Relaxed structures: P-4m2 AlGaAs2(100) [zincblende (110)] on P-3m1 BaMg2Bi2(10-11)

4 cells of AlGaAs2(100) on 2 of BaMg2Bi2(10-11), with [02-1] along [2-1-1-3]; the film is strained by +4.0% and −4.5% in the plane and −0.6% along its normal. The learned potential PET-MAD placed the film on the substrate, for up to three pairs of terminations. DFT then relaxed up to 6 Å on each side of the interface, with the rest of the substrate held and the rest of the film rigid, and the same atoms of each slab alone.

The strained slab of P-4m2 AlGaAs2(100) [zincblende (110)] alone (24 Al, 48 As and 24 Ga atoms), relaxed in r2SCAN+rVV10:
96
Lattice="2.4302 9.2601 0 -9.721 0 0 0 0 35.84" pbc="T T F"
As -2.51 0.199 6.769
As 0.528 2.514 6.768
As -6.155 4.829 6.769
As -3.118 7.143 6.769
Al -4.787 0.029 7.464
Al -1.749 2.345 7.463
Al -8.432 4.659 7.464
Al -5.395 6.974 7.464
Ga -8.4 1.544 8.894
Ga -5.362 3.858 8.895
Ga -2.324 6.174 8.895
Ga 0.714 8.489 8.894
As -5.957 1.505 8.986
As -2.919 3.82 8.986
As 0.119 6.135 8.986
As -6.565 8.45 8.986
As -2.589 0.321 10.949
As 0.448 2.635 10.949
As -6.236 4.95 10.949
As -3.198 7.266 10.949
Al -5.037 0.366 10.982
Al -1.999 2.681 10.981
Al 1.038 4.996 10.982
Al -5.645 7.31 10.982
Ga -8.385 1.526 12.954
As -5.946 1.497 12.954
Ga -5.347 3.841 12.954
As -2.908 3.812 12.954
As 0.13 6.127 12.954
Ga -2.309 6.156 12.954
As -6.553 8.442 12.954
Ga 0.728 8.471 12.954
As -2.611 0.334 14.94
Al -5.049 0.366 14.941
As 0.427 2.649 14.94
Al -2.011 2.681 14.941
As -6.256 4.964 14.94
Al 1.027 4.996 14.941
Al -5.656 7.311 14.941
As -3.219 7.279 14.94
Ga -8.385 1.526 16.926
As -5.946 1.497 16.927
Ga -5.347 3.841 16.926
As -2.908 3.812 16.927
As 0.13 6.127 16.927
Ga -2.309 6.156 16.926
As -6.553 8.442 16.927
Ga 0.728 8.471 16.926
As -2.611 0.334 18.913
Al -5.049 0.366 18.913
As 0.427 2.649 18.913
Al -2.011 2.681 18.913
As -6.256 4.964 18.913
Al 1.027 4.996 18.913
Al -5.656 7.311 18.913
As -3.219 7.279 18.913
Ga -8.385 1.526 20.899
As -5.946 1.497 20.899
Ga -5.347 3.841 20.899
As -2.908 3.812 20.899
As 0.13 6.127 20.899
Ga -2.309 6.156 20.899
As -6.553 8.442 20.899
Ga 0.728 8.471 20.899
As -2.611 0.334 22.885
Al -5.049 0.366 22.886
As 0.427 2.649 22.885
Al -2.011 2.681 22.886
As -6.256 4.964 22.885
Al 1.027 4.996 22.886
Al -5.656 7.311 22.886
As -3.219 7.279 22.885
Ga -8.38 1.508 24.849
Ga -5.343 3.823 24.849
Ga -2.305 6.138 24.849
Ga 0.733 8.454 24.849
As -5.934 1.465 24.893
As -2.896 3.78 24.893
As 0.142 6.095 24.893
As -6.541 8.41 24.893
As -2.62 0.344 26.834
As 0.418 2.659 26.834
As -6.265 4.974 26.834
As -3.227 7.29 26.834
Al -5.059 0.377 26.955
Al -2.021 2.692 26.955
Al 1.016 5.007 26.955
Al -5.667 7.322 26.955
Ga -8.131 1.19 28.348
Ga -5.094 3.505 28.348
Ga -2.056 5.82 28.348
Ga 0.982 8.135 28.348
As -5.864 1.371 29.062
As -2.826 3.686 29.062
As 0.211 6.001 29.062
As -6.472 8.316 29.062

The interface (24 Al, 48 As, 12 Ba, 24 Bi, 24 Ga and 24 Mg atoms), relaxed in r2SCAN+rVV10:
156
Lattice="2.4302 9.2601 0 -9.721 0 0 0 0 57.6" pbc="T T F"
Mg -7.295 4.896 6.648
Mg -2.434 4.896 6.648
Bi -4.862 6.357 6.939
Bi -0.002 6.357 6.939
Ba -7.292 8.946 7.225
Ba -2.431 8.946 7.225
Bi -7.293 2.222 7.469
Bi -2.432 2.222 7.469
Mg -4.862 3.629 8.37
Mg -0.002 3.629 8.37
Mg -4.859 6.782 9.874
Mg 0.001 6.782 9.874
Bi -7.291 8.273 10.727
Bi -2.431 8.273 10.727
Ba -7.291 1.607 11.009
Ba -2.43 1.607 11.009
Bi -4.861 4.191 11.266
Bi 0 4.191 11.266
Mg -7.291 5.658 12.092
Mg -2.43 5.658 12.092
Mg -7.291 8.728 13.676
Mg -2.43 8.728 13.676
Bi -7.291 0.936 14.502
Bi -2.43 0.936 14.502
Ba -4.86 3.52 14.759
Ba 0 3.52 14.759
Bi -7.291 6.104 15.015
Bi -2.43 6.104 15.015
Mg -4.861 7.572 15.841
Mg 0 7.572 15.841
Mg -7.291 1.382 17.425
Mg -2.43 1.382 17.425
Bi -4.86 2.849 18.251
Bi 0 2.849 18.251
Ba -7.291 5.433 18.508
Ba -2.43 5.433 18.508
Bi -4.86 8.017 18.765
Bi 0 8.017 18.765
Mg -4.861 0.225 19.591
Mg 0 0.225 19.591
Mg -4.86 3.295 21.174
Mg 0 3.295 21.174
Bi -7.291 4.763 22.001
Bi -2.43 4.763 22.001
Ba -4.818 7.31 22.305
Ba -0.018 7.366 22.264
Bi 0.073 0.587 22.468
Bi -4.893 0.641 22.558
Mg -2.384 2.018 23.117
Mg -7.293 2.124 23.24
Mg -2.419 5.104 24.855
Mg -7.333 5.338 25.033
Bi -0.195 6.824 25.753
Bi -2.27 2.28 25.892
Ba -7.169 9.104 26.065
Bi -7.48 2.698 26.185
Bi -4.697 6.428 26.218
Mg -4.748 3.59 26.365
Ba -4.958 0.055 26.52
Mg -0.226 4.048 26.802
As -7.484 0.245 28.847
Ga -3.905 5.054 28.842
As 1.844 7.179 28.767
As -4.533 2.652 28.862
As -1.465 4.847 28.933
Ga -0.54 7.038 28.871
Ga -6.923 2.58 29.048
Ga -0.001 0.045 29.607
As -1.693 8.439 30.685
Al -3.612 1.552 30.833
As -7.874 3.869 30.892
As -4.745 6.121 30.886
Al -7.169 6.188 30.883
Al -4.141 8.458 30.852
As -1.176 1.548 31.013
Al -0.573 3.894 30.954
Ga -0.849 7.371 32.799
As -7.475 0.341 32.856
Ga -0.197 0.347 32.935
As -4.479 2.643 32.86
Ga -6.92 2.706 32.853
Ga -3.869 4.987 32.87
As -1.447 5.019 32.919
As 1.596 7.279 32.869
Al -3.566 1.54 34.856
As -1.128 1.508 34.856
As -7.811 3.823 34.856
Al -0.528 3.855 34.856
As -4.774 6.138 34.856
Al -7.211 6.17 34.856
Al -4.173 8.485 34.856
As -1.736 8.453 34.856
As -7.501 0.356 36.842
Ga -0.219 0.385 36.842
Ga -6.902 2.7 36.842
As -4.463 2.671 36.842
Ga -3.864 5.015 36.842
As -1.425 4.986 36.842
Ga -0.826 7.33 36.842
As 1.613 7.301 36.842
Al -3.566 1.54 38.829
As -1.128 1.508 38.828
As -7.811 3.823 38.828
Al -0.528 3.855 38.829
As -4.774 6.138 38.828
Al -7.211 6.17 38.829
Al -4.173 8.485 38.829
As -1.736 8.453 38.828
As -7.501 0.356 40.815
Ga -0.219 0.385 40.815
Ga -6.902 2.7 40.815
As -4.463 2.671 40.815
Ga -3.864 5.015 40.815
As -1.425 4.986 40.815
Ga -0.826 7.33 40.815
As 1.613 7.301 40.815
Al -3.566 1.54 42.801
As -1.128 1.508 42.801
As -7.811 3.823 42.801
Al -0.528 3.855 42.801
As -4.774 6.138 42.801
Al -7.211 6.17 42.801
Al -4.173 8.485 42.801
As -1.736 8.453 42.801
As -7.501 0.356 44.787
Ga -0.219 0.385 44.787
Ga -6.902 2.7 44.787
As -4.463 2.671 44.787
Ga -3.864 5.015 44.787
As -1.425 4.986 44.787
Ga -0.826 7.33 44.787
As 1.613 7.301 44.787
Al -3.553 1.54 46.762
As -1.11 1.501 46.782
As -7.793 3.816 46.782
Al -0.516 3.855 46.762
As -4.755 6.131 46.782
Al -7.199 6.17 46.762
As -1.718 8.446 46.782
Al -4.161 8.485 46.762
As -7.511 0.363 48.748
As -4.473 2.678 48.748
As -1.436 4.993 48.748
As 1.602 7.308 48.748
Ga -0.236 0.403 48.838
Ga -6.919 2.718 48.838
Ga -3.881 5.034 48.838
Ga -0.843 7.348 48.838
Al -3.311 1.21 50.288
Al -0.273 3.525 50.288
Al -6.957 5.84 50.288
Al -3.919 8.155 50.288
As -1.028 1.372 50.965
As -7.712 3.687 50.965
As -4.674 6.002 50.965
As -1.636 8.317 50.965

The strained slab of P-4m2 AlGaAs2(100) [zincblende (110)] alone (24 Al, 48 As and 24 Ga atoms), relaxed in r2SCAN+rVV10:
96
Lattice="2.4302 9.2601 0 -9.721 0 0 0 0 35.84" pbc="T T F"
As -7.413 0.224 6.78
As -4.376 2.54 6.779
As -1.337 4.854 6.781
As 1.702 7.168 6.781
Ga -9.68 0.041 7.491
Ga -6.642 2.356 7.489
Ga -3.603 4.673 7.491
Ga -0.564 6.987 7.493
Al -3.571 1.545 8.885
Al -0.531 3.86 8.886
Al -7.215 6.174 8.886
Al -4.177 8.49 8.886
As -1.131 1.514 9.004
As -7.813 3.827 9.003
As -4.776 6.143 9.004
As -1.738 8.457 9.005
As -7.483 0.321 10.946
As -4.446 2.636 10.946
As -1.408 4.95 10.946
As 1.631 7.266 10.945
Ga -0.209 0.364 10.988
Ga -6.892 2.679 10.988
Ga -3.854 4.994 10.988
Ga -0.817 7.308 10.989
Al -3.561 1.536 12.953
As -1.123 1.504 12.952
As -7.806 3.819 12.952
Al -0.523 3.851 12.953
As -4.768 6.134 12.952
Al -7.206 6.166 12.953
As -1.73 8.449 12.952
Al -4.168 8.481 12.953
As -7.495 0.352 14.938
Ga -0.213 0.381 14.938
Ga -6.897 2.696 14.938
As -4.457 2.667 14.938
Ga -3.859 5.011 14.938
As -1.42 4.982 14.938
Ga -0.821 7.326 14.938
As 1.618 7.297 14.938
Al -3.561 1.536 16.925
As -1.123 1.504 16.924
As -7.806 3.819 16.924
Al -0.523 3.851 16.925
As -4.768 6.134 16.924
Al -7.206 6.166 16.925
As -1.73 8.449 16.924
Al -4.168 8.481 16.925
As -7.495 0.352 18.911
Ga -0.213 0.381 18.911
Ga -6.897 2.696 18.911
As -4.457 2.667 18.911
Ga -3.859 5.011 18.911
As -1.42 4.982 18.911
Ga -0.821 7.326 18.911
As 1.618 7.297 18.911
Al -3.561 1.536 20.897
As -1.123 1.504 20.897
As -7.806 3.819 20.897
Al -0.523 3.851 20.897
As -4.768 6.134 20.897
Al -7.206 6.166 20.897
As -1.73 8.449 20.897
Al -4.168 8.481 20.897
As -7.495 0.352 22.883
Ga -0.213 0.381 22.883
Ga -6.897 2.696 22.883
As -4.457 2.667 22.883
Ga -3.859 5.011 22.883
As -1.42 4.982 22.883
Ga -0.821 7.326 22.883
As 1.618 7.297 22.883
Al -3.548 1.536 24.858
As -1.105 1.497 24.878
As -7.788 3.812 24.878
Al -0.51 3.851 24.858
As -4.75 6.127 24.878
Al -7.193 6.166 24.858
As -1.712 8.442 24.878
Al -4.156 8.481 24.858
As -7.506 0.359 26.845
As -4.468 2.674 26.845
As -1.43 4.989 26.845
As 1.607 7.304 26.845
Ga -0.23 0.399 26.934
Ga -6.913 2.714 26.934
Ga -3.876 5.029 26.934
Ga -0.838 7.345 26.934
Al -3.306 1.206 28.384
Al -0.268 3.521 28.384
Al -6.951 5.836 28.384
Al -3.913 8.151 28.384
As -1.023 1.368 29.061
As -7.706 3.683 29.061
As -4.668 5.998 29.061
As -1.631 8.313 29.061
